Relaxed surfaces of Nb2TaN5 (Cmc21)

Miller indices refer to the conventional cell with roughly a = 3.9 Å, b = 10.3 Å, c = 10.3 Å. A slab's termination, or an adsorbate's site, needn't be the most stable one. Unless it was free, the lattice is the bulk crystal's, which may come from another functional.

A (110) slab (30 N, 12 Nb and 6 Ta atoms), relaxed in r2SCAN:
48
Lattice="5.4962 0 0 0 10.3084 0 0 0 24.3814" pbc="T T F"
N 1.37 5.933 7.436
N 1.387 9.539 7.442
N 2.048 2.556 7.806
Nb 2.187 7.719 7.989
Ta 2.742 0.634 8.198
Nb 2.732 4.541 8.195
N 3.796 9.051 8.328
N 3.765 6.414 8.385
N 4.697 3.945 8.63
N 4.681 1.223 8.653
Ta 5.446 5.757 8.945
Nb 5.442 9.703 8.906
Nb 0.553 2.574 9.199
N 1.046 7.728 9.485
N 1.723 4.439 9.738
N 1.744 0.713 9.756
N 5.312 5.92 11.024
N 5.323 9.553 11.045
N 0.519 2.557 11.31
Nb 0.855 7.73 11.532
Ta 1.469 0.61 11.775
Nb 1.49 4.557 11.795
N 2.313 6.386 12.06
N 2.306 9.086 12.075
N 3.236 1.231 12.322
N 3.243 3.932 12.306
Ta 4.08 5.764 12.606
Nb 4.059 9.711 12.586
Nb 4.694 2.576 12.849
N 5.031 7.712 13.071
N 0.226 4.399 13.336
N 0.238 0.766 13.358
N 3.805 5.867 14.626
N 3.826 9.593 14.643
N 4.503 2.574 14.896
Nb 4.996 7.728 15.182
Ta 0.103 0.603 15.436
Nb 0.107 4.549 15.475
N 0.868 6.378 15.729
N 0.852 9.1 15.752
N 1.784 1.26 15.997
N 1.754 3.896 16.053
Ta 2.807 5.788 16.184
Nb 2.817 9.695 16.186
Nb 3.362 2.564 16.392
N 3.501 7.71 16.575
N 4.179 0.778 16.945
N 4.162 4.385 16.939

A (100) slab (60 N, 24 Nb and 12 Ta atoms), relaxed in r2SCAN:
96
Lattice="10.2895 0 0 0 10.3084 0 0 0 24.569" pbc="T T F"
N 0.439 1.129 7.101
N 9.85 6.283 7.101
N 2.98 4.313 7.347
N 7.31 9.467 7.347
N 3.058 0.811 7.46
N 8.003 2.635 7.479
N 7.231 5.966 7.46
N 2.287 7.789 7.479
Nb 8.924 0.544 7.58
Nb 1.983 2.606 7.63
Ta 8.836 4.513 7.597
Nb 1.366 5.698 7.58
Nb 8.307 7.76 7.63
Ta 1.453 9.668 7.597
N 0.406 3.877 7.745
N 9.883 9.032 7.745
Nb 3.781 0.627 9.244
N 5.677 1.192 9.249
Nb 6.508 5.781 9.244
N 4.613 6.346 9.249
Nb 7.194 2.578 9.264
N 5.624 3.921 9.259
Ta 3.767 4.525 9.27
Nb 3.096 7.732 9.264
N 4.665 9.075 9.259
Ta 6.523 9.679 9.27
N 8.39 0.745 9.395
N 2.643 2.594 9.423
N 8.343 4.466 9.425
N 1.899 5.899 9.395
N 7.646 7.748 9.423
N 1.946 9.62 9.425
N 3.155 0.78 11.307
N 7.883 2.625 11.293
N 3.199 4.403 11.255
N 7.135 5.934 11.307
N 2.406 7.779 11.293
N 7.09 9.557 11.255
Nb 8.953 0.618 11.388
N 0.482 1.243 11.414
Nb 2.036 2.586 11.406
N 0.477 3.942 11.378
Ta 8.914 4.552 11.402
Nb 1.336 5.772 11.388
N 9.807 6.397 11.414
Nb 8.254 7.74 11.406
N 9.813 9.097 11.378
Ta 1.375 9.706 11.402
Nb 3.808 0.618 13.181
N 5.627 1.243 13.155
Nb 7.181 2.586 13.163
N 5.622 3.942 13.191
Ta 3.769 4.552 13.167
Nb 6.481 5.772 13.181
N 4.663 6.397 13.155
Nb 3.109 7.74 13.163
N 4.668 9.097 13.191
Ta 6.52 9.706 13.167
N 8.299 0.78 13.262
N 2.739 2.625 13.276
N 8.344 4.403 13.314
N 1.99 5.934 13.262
N 7.551 7.779 13.276
N 1.946 9.557 13.314
N 7.788 2.594 15.146
N 3.199 4.466 15.144
N 2.502 7.748 15.146
N 7.091 9.62 15.144
N 3.246 0.745 15.174
N 7.044 5.899 15.174
Nb 8.926 0.627 15.325
N 0.532 1.192 15.32
Nb 2.049 2.578 15.305
N 0.479 3.921 15.31
Ta 8.911 4.525 15.299
Nb 1.363 5.781 15.325
N 9.757 6.346 15.32
Nb 8.241 7.732 15.305
N 9.81 9.075 15.31
Ta 1.378 9.679 15.299
N 5.551 3.877 16.824
N 4.738 9.032 16.824
Nb 7.127 2.606 16.939
Nb 3.162 7.76 16.939
Nb 3.779 0.544 16.989
Ta 3.692 4.513 16.972
Nb 6.511 5.698 16.989
Ta 6.598 9.668 16.972
N 8.203 0.811 17.109
N 2.858 2.635 17.09
N 2.086 5.966 17.109
N 7.432 7.789 17.09
N 8.124 4.313 17.222
N 2.165 9.467 17.222
N 5.584 1.129 17.468
N 4.705 6.283 17.468

A (023) slab (40 N, 16 Nb and 8 Ta atoms), relaxed in r2SCAN with the first 28 atoms held:
64
Lattice="3.8676 0 0 1.9338 18.5601 0 0 0 26.0495" pbc="T T F"
N 3.868 13.163 10.916
N 3.868 5.054 11.14
Nb 3.868 11.116 11.161
Ta 1.934 5.627 11.345
N 3.868 17.293 11.287
Ta 3.868 15.047 11.438
Nb 1.934 8.572 11.833
Nb 1.934 17.746 11.762
N 1.934 15.455 11.889
Nb 3.868 3.11 12.012
N 3.868 9.184 12.069
N 3.868 1.047 12.27
N 1.934 3.675 12.379
N 1.934 6.83 12.885
N 3.868 11.668 13.165
N 3.868 14.839 13.637
N 1.934 17.441 13.773
N 1.934 9.332 13.997
Nb 1.934 15.394 14.019
N 3.868 3.012 14.144
Ta 3.868 9.905 14.202
Ta 3.868 0.765 14.295
Nb 1.934 3.464 14.619
N 1.934 1.173 14.746
Nb 3.868 12.85 14.69
Nb 1.934 7.388 14.869
N 1.934 13.462 14.926
N 1.934 5.326 15.127
N 3.868 3.072 7.526
N 1.934 9.008 7.914
N 3.867 6.486 8.032
N 1.934 0.654 8.306
N 1.934 12.876 8.315
Nb 1.934 7.101 8.386
Ta 3.867 1.469 8.537
Ta 1.934 10.706 8.721
Nb 3.868 4.429 8.845
Nb 3.868 13.376 8.923
N 3.868 11.143 9.078
N 1.934 4.957 9.258
N 3.868 15.318 9.305
Nb 3.868 17.436 9.298
N 1.934 17.839 9.588
N 3.868 2.555 10.084
N 1.933 7.444 10.33
N 1.934 10.558 10.766
N 3.867 7.963 15.256
N 3.869 11.062 15.716
N 1.934 15.915 15.981
N 3.868 0.668 16.427
Nb 1.934 1.061 16.748
N 1.934 3.174 16.737
N 3.868 13.548 16.825
N 1.934 7.329 16.954
Ta 1.934 5.134 17.119
Ta 1.934 14.093 17.164
Nb 3.867 7.819 17.337
Nb 1.934 17.017 17.54
Nb 3.868 11.454 17.632
N 3.868 5.565 17.723
N 3.868 17.872 17.76
N 1.934 12.034 18
N 3.868 9.488 18.112
N 1.934 15.435 18.537
